Relaxed structures from a DFT study of a (001) superlattice of anatase TiO2 and ZrO2; 2 and 2 cation planes in turn, stress-free

They can include metastable forms, forms that only their symmetry keeps from distorting, and reference structures, such as a clean host or a free molecule. Many lattices were held, and may come from another functional. Learned potentials proposed many of the starting structures, and made any amorphous part.

A crystal, started in the anatase structure (TiZrO4), loosely relaxed in PBEsol with the lattice free:
{"group": "Pm", "cell": {"a": 3.898, "b": 3.846, "c": 10.15, "beta": 92.66}, "sites": [["O", "1a", 0.01, 0, 0.9534], ["O", "1a", 0.4734, 0, 0.7218], ["O", "1a", 0.5907, 0, 0.3025], ["O", "1a", 0.9558, 0, 0.5675], ["O", "1b", 0.0329, 0.5, 0.1808], ["O", "1b", 0.398, 0.5, 0.4455], ["O", "1b", 0.5104, 0.5, 0.0262], ["O", "1b", 0.9902, 0.5, 0.7949], ["Ti", "1a", 0.0113, 0, 0.7605], ["Ti", "1b", 0.0365, 0.5, 0.9876], ["Zr", "1a", 0.4516, 0, 0.5093], ["Zr", "1b", 0.5376, 0.5, 0.2385]]}

A crystal, started in the anatase structure (TiZrO4), relaxed in PBEsol with the lattice free:
{"group": "P2_1/m", "cell": {"a": 3.917, "b": 3.845, "c": 10.114, "beta": 92.87}, "sites": [["O", "2e", 0.0083, 0.25, 0.58], ["O", "2e", 0.0353, 0.75, 0.8065], ["O", "2e", 0.4062, 0.75, 0.0719], ["O", "2e", 0.4824, 0.25, 0.3488], ["Ti", "2e", 0.0287, 0.25, 0.3871], ["Zr", "2e", 0.4602, 0.25, 0.1359]]}

A crystal, started in the anatase structure (TiZrO4), relaxed in r2SCAN+rVV10 with the lattice free:
{"group": "P2_1/m", "cell": {"a": 3.916, "b": 3.844, "c": 10.136, "beta": 93.4}, "sites": [["O", "2e", 0.0093, 0.25, 0.5799], ["O", "2e", 0.0407, 0.75, 0.8059], ["O", "2e", 0.3971, 0.75, 0.0708], ["O", "2e", 0.4806, 0.25, 0.349], ["Ti", "2e", 0.0269, 0.25, 0.3872], ["Zr", "2e", 0.4538, 0.25, 0.1357]]}

A crystal, started in the anatase structure (TiZrO4), relaxed in LDA with the lattice free:
{"group": "P2_1/m", "cell": {"a": 3.873, "b": 3.809, "c": 10.064, "beta": 93.32}, "sites": [["O", "2e", 0.0095, 0.25, 0.58], ["O", "2e", 0.04, 0.75, 0.8059], ["O", "2e", 0.3938, 0.75, 0.0697], ["O", "2e", 0.4821, 0.25, 0.3485], ["Ti", "2e", 0.022, 0.25, 0.387], ["Zr", "2e", 0.4541, 0.25, 0.1353]]}
